Relaxed structures: I4/mmm Ca2ZnN2(001) on R-3c Ga2O3(0001)

5 cells of Ca2ZnN2(001) on 3 of Ga2O3(0001), with [1-10] along [1-210]; the film is strained by +2.8% and −1.1% in the plane and −0.2% along its normal. The learned potential PET-MAD placed the film on the substrate, for up to three pairs of terminations. DFT then relaxed up to 6 Å on each side of the interface, with the rest of the substrate held and the rest of the film rigid, and the same atoms of each slab alone.

The interface (40 Ca, 48 Ga, 40 N, 72 O and 20 Zn atoms), relaxed in r2SCAN+rVV10:
220
Lattice="4.9855 0 0 -2.4927 12.9527 0 0 0 56" pbc="T T F"
Ga 0 2.878 7.472
Ga 2.492 7.196 7.472
Ga 0 11.513 7.472
O 1.554 0.06 7.606
O 4.154 1.317 7.607
O 1.766 2.94 7.605
O 4.047 4.377 7.606
O 1.662 5.635 7.607
O -0.726 7.258 7.605
O 1.554 8.695 7.606
O -0.831 9.952 7.607
O 1.766 11.575 7.605
Ga 2.492 1.438 8.495
Ga -0.001 5.756 8.495
Ga 2.492 10.073 8.495
Ga 4.985 0 8.849
Ga 2.492 4.318 8.849
Ga -0.001 8.635 8.849
O 3.268 0.107 9.845
O 0.952 1.434 9.846
O 3.258 2.776 9.845
O 0.775 4.424 9.845
O 3.445 5.751 9.846
O 0.765 7.094 9.845
O 3.268 8.742 9.845
O 0.952 10.069 9.846
O -1.727 11.411 9.845
Ga -0.001 2.879 10.702
Ga 2.492 7.196 10.702
Ga -0.001 11.514 10.702
Ga 2.493 1.44 11.265
Ga 0 5.757 11.265
Ga 2.493 10.075 11.265
O 4.229 1.568 12.096
O 1.513 2.878 12.096
O -0.756 4.188 12.096
O 1.736 5.886 12.096
O -0.98 7.196 12.096
O 1.736 8.506 12.096
O -0.756 10.204 12.096
O 1.513 11.514 12.096
O -0.756 12.823 12.096
Ga 0 0 12.92
Ga 2.493 4.318 12.92
Ga 0 8.635 12.92
Ga 0 2.878 13.508
Ga 2.493 7.196 13.508
Ga 0 11.514 13.508
O 3.473 0 14.333
O 0.756 1.31 14.333
O 3.249 3.008 14.333
O 0.98 4.318 14.333
O 3.249 5.628 14.333
O 0.756 7.325 14.333
O -1.513 8.635 14.333
O 0.756 9.945 14.333
O -1.736 11.643 14.333
Ga 2.493 1.439 15.157
Ga 0 5.757 15.157
Ga 2.493 10.074 15.157
Ga 0 0 15.745
Ga 2.493 4.318 15.745
Ga 0 8.635 15.745
O 1.736 0.129 16.57
O 4.005 1.439 16.57
O 1.736 2.749 16.57
O -0.756 4.447 16.57
O 1.513 5.757 16.57
O -0.756 7.067 16.57
O 1.736 8.764 16.57
O -0.98 10.074 16.57
O 1.736 11.384 16.57
Ga 0 2.878 17.394
Ga 2.493 7.196 17.394
Ga 0 11.514 17.394
Ga 2.493 1.439 17.982
Ga 0 5.757 17.982
Ga 2.493 10.074 17.982
O 0.716 1.554 18.797
O 3.403 2.907 18.843
O 0.743 4.171 18.801
O 3.252 5.858 18.815
O 0.992 7.18 18.782
O 3.266 8.489 18.779
O 0.766 10.221 18.782
O -1.5 11.522 18.785
O 0.774 12.861 18.836
Ga 0.02 8.637 19.57
Ga 2.444 4.362 19.683
Ga -2.467 12.909 19.678
Ga -0.053 2.861 20.072
Ga 2.517 7.177 20.242
Ga 0.004 11.535 20.243
O -0.728 7.252 21.03
O 1.55 8.639 20.972
O -0.771 9.954 20.971
O 1.745 11.656 21.042
O 1.499 0.01 21.058
O 4.035 4.276 21.149
O 1.712 5.609 21.052
O 4.184 1.422 21.199
O 1.554 2.929 21.17
Ga 2.523 10.063 21.973
Ga 2.432 1.351 22.158
Ga -0.047 5.808 22.193
Ga 0.028 8.633 22.286
Ga 2.46 4.378 22.477
Ga 2.419 12.879 22.549
Ga -0.013 2.852 22.659
O -1.594 8.794 23.197
O 1.01 9.961 23.182
O 3.244 2.824 23.291
O 0.769 4.398 23.322
O 0.706 7.184 23.328
O -1.775 11.39 23.31
O 0.867 1.38 23.36
O 3.294 5.815 23.378
O 0.699 12.905 23.354
Ga 2.441 7.436 23.941
Ga -0.051 11.223 23.958
Ca 2.412 10.695 25.481
Ca 2.308 0.641 25.556
Ca -0.088 7.672 25.576
Ca -0.178 2.82 25.733
Ca 2.334 5.067 25.654
N 2.377 7.833 25.777
N -0.111 10.67 25.751
N 4.845 0.247 26.066
N 2.313 2.842 26.147
N -0.149 5.35 26.132
Zn 2.381 7.812 27.634
Zn -0.113 10.727 27.605
Zn 4.836 0.185 27.857
Zn 2.325 2.791 27.932
Zn -0.145 5.353 27.917
N 2.358 7.943 29.446
N -0.136 10.538 29.422
N 4.84 0.154 29.684
N 2.349 2.761 29.727
N -0.141 5.37 29.724
Ca 2.345 0.203 29.825
Ca -0.136 7.934 29.775
Ca 2.356 10.566 29.762
Ca -0.147 2.754 29.869
Ca 2.351 5.325 29.851
Ca 4.844 0.174 32.001
Ca 2.351 2.764 32.001
Ca -0.141 5.355 32.001
Ca 2.351 7.946 32.001
Ca -0.141 10.536 32.001
N 2.352 0.173 32.209
N -0.141 2.764 32.209
N 2.352 5.354 32.209
N -0.141 7.945 32.209
N 2.352 10.536 32.209
Zn 2.351 0.173 34.035
Zn -0.142 2.764 34.035
Zn 2.351 5.354 34.035
Zn -0.142 7.945 34.035
Zn 2.351 10.535 34.035
N 2.352 0.174 35.86
N -0.141 2.765 35.86
N 2.352 5.355 35.86
N -0.141 7.946 35.86
N 2.352 10.536 35.86
Ca 4.844 0.174 36.068
Ca 2.352 2.765 36.068
Ca -0.141 5.355 36.068
Ca 2.352 7.946 36.068
Ca -0.141 10.536 36.068
Ca 2.351 0.174 38.251
Ca -0.141 2.764 38.251
Ca 2.351 5.355 38.251
Ca -0.141 7.946 38.251
Ca 2.351 10.536 38.251
N 4.844 0.173 38.459
N 2.352 2.764 38.459
N -0.141 5.354 38.459
N 2.352 7.945 38.459
N -0.141 10.536 38.459
Zn 4.844 0.173 40.285
Zn 2.351 2.764 40.285
Zn -0.142 5.354 40.285
Zn 2.351 7.945 40.285
Zn -0.142 10.535 40.285
N 4.845 0.174 42.11
N 2.352 2.765 42.11
N -0.141 5.355 42.11
N 2.352 7.946 42.11
N -0.141 10.536 42.11
Ca 2.352 0.174 42.318
Ca -0.141 2.765 42.318
Ca 2.352 5.355 42.318
Ca -0.141 7.946 42.318
Ca 2.352 10.536 42.318
Ca 4.845 0.174 44.477
Ca 2.352 2.765 44.477
Ca -0.141 5.355 44.477
Ca 2.352 7.946 44.477
Ca -0.14 10.536 44.477
N 2.353 0.17 44.678
N -0.14 2.761 44.678
N 2.353 5.351 44.678
N -0.14 7.942 44.678
N 2.353 10.533 44.678
Zn 2.354 0.177 46.498
Zn -0.138 2.768 46.498
Zn 2.354 5.358 46.498
Zn -0.139 7.949 46.498
Zn 2.354 10.539 46.498
N 2.354 0.18 48.325
N -0.138 2.771 48.325
N 2.354 5.361 48.325
N -0.138 7.952 48.325
N 2.354 10.542 48.325
Ca 4.849 0.181 48.558
Ca 2.356 2.772 48.558
Ca -0.136 5.362 48.558
Ca 2.357 7.953 48.558
Ca -0.136 10.543 48.558

The strained slab of I4/mmm Ca2ZnN2(001) alone (40 Ca, 40 N and 20 Zn atoms), relaxed in r2SCAN+rVV10:
100
Lattice="4.9855 0 0 -2.4927 12.9527 0 0 0 35.84" pbc="T T F"
Ca 2.354 0.059 6.538
Ca -0.139 2.65 6.538
Ca 2.354 5.24 6.538
Ca -0.139 7.831 6.538
Ca 2.354 10.421 6.538
N 4.846 0.059 6.742
N 2.353 2.65 6.742
N -0.139 5.24 6.742
N 2.353 7.831 6.741
N -0.139 10.421 6.741
Zn 4.846 0.057 8.566
Zn 2.353 2.648 8.566
Zn -0.139 5.238 8.566
Zn 2.353 7.829 8.566
Zn -0.139 10.419 8.566
N 4.846 0.055 10.386
N 2.353 2.646 10.386
N -0.14 5.236 10.386
N 2.353 7.827 10.386
N -0.14 10.417 10.386
Ca 2.353 0.056 10.598
Ca -0.14 2.647 10.598
Ca 2.353 5.237 10.598
Ca -0.14 7.828 10.598
Ca 2.353 10.418 10.598
Ca 4.846 0.056 12.761
Ca 2.353 2.647 12.761
Ca -0.14 5.237 12.761
Ca 2.353 7.828 12.761
Ca -0.14 10.418 12.761
N 2.353 0.055 12.97
N -0.14 2.646 12.97
N 2.353 5.237 12.97
N -0.14 7.827 12.97
N 2.353 10.418 12.97
Zn 2.352 0.055 14.795
Zn -0.14 2.646 14.795
Zn 2.353 5.236 14.795
Zn -0.14 7.827 14.795
Zn 2.353 10.417 14.795
N 2.353 0.056 16.62
N -0.14 2.647 16.62
N 2.353 5.237 16.62
N -0.139 7.828 16.62
N 2.353 10.418 16.62
Ca 4.846 0.056 16.828
Ca 2.353 2.647 16.828
Ca -0.14 5.237 16.828
Ca 2.353 7.828 16.828
Ca -0.14 10.418 16.828
Ca 2.353 0.056 19.012
Ca -0.14 2.647 19.012
Ca 2.353 5.237 19.012
Ca -0.14 7.828 19.012
Ca 2.353 10.418 19.012
N 4.846 0.055 19.22
N 2.353 2.646 19.22
N -0.14 5.237 19.22
N 2.353 7.827 19.22
N -0.14 10.418 19.22
Zn 4.845 0.055 21.045
Zn 2.352 2.646 21.045
Zn -0.14 5.236 21.045
Zn 2.353 7.827 21.045
Zn -0.14 10.417 21.045
N 4.846 0.056 22.87
N 2.353 2.647 22.87
N -0.14 5.237 22.87
N 2.353 7.828 22.87
N -0.139 10.418 22.87
Ca 2.353 0.056 23.079
Ca -0.14 2.647 23.079
Ca 2.353 5.237 23.079
Ca -0.14 7.828 23.079
Ca 2.353 10.418 23.079
Ca 4.846 0.056 25.238
Ca 2.354 2.647 25.238
Ca -0.139 5.237 25.238
Ca 2.354 7.828 25.238
Ca -0.139 10.418 25.238
N 2.354 0.052 25.439
N -0.138 2.643 25.439
N 2.354 5.234 25.439
N -0.138 7.824 25.439
N 2.354 10.415 25.439
Zn 2.356 0.059 27.259
Zn -0.137 2.65 27.259
Zn 2.356 5.24 27.259
Zn -0.137 7.831 27.259
Zn 2.356 10.421 27.259
N 2.356 0.062 29.085
N -0.137 2.653 29.085
N 2.356 5.244 29.085
N -0.137 7.834 29.085
N 2.356 10.425 29.085
Ca 4.851 0.063 29.318
Ca 2.358 2.654 29.318
Ca -0.135 5.244 29.318
Ca 2.358 7.835 29.318
Ca -0.135 10.425 29.318
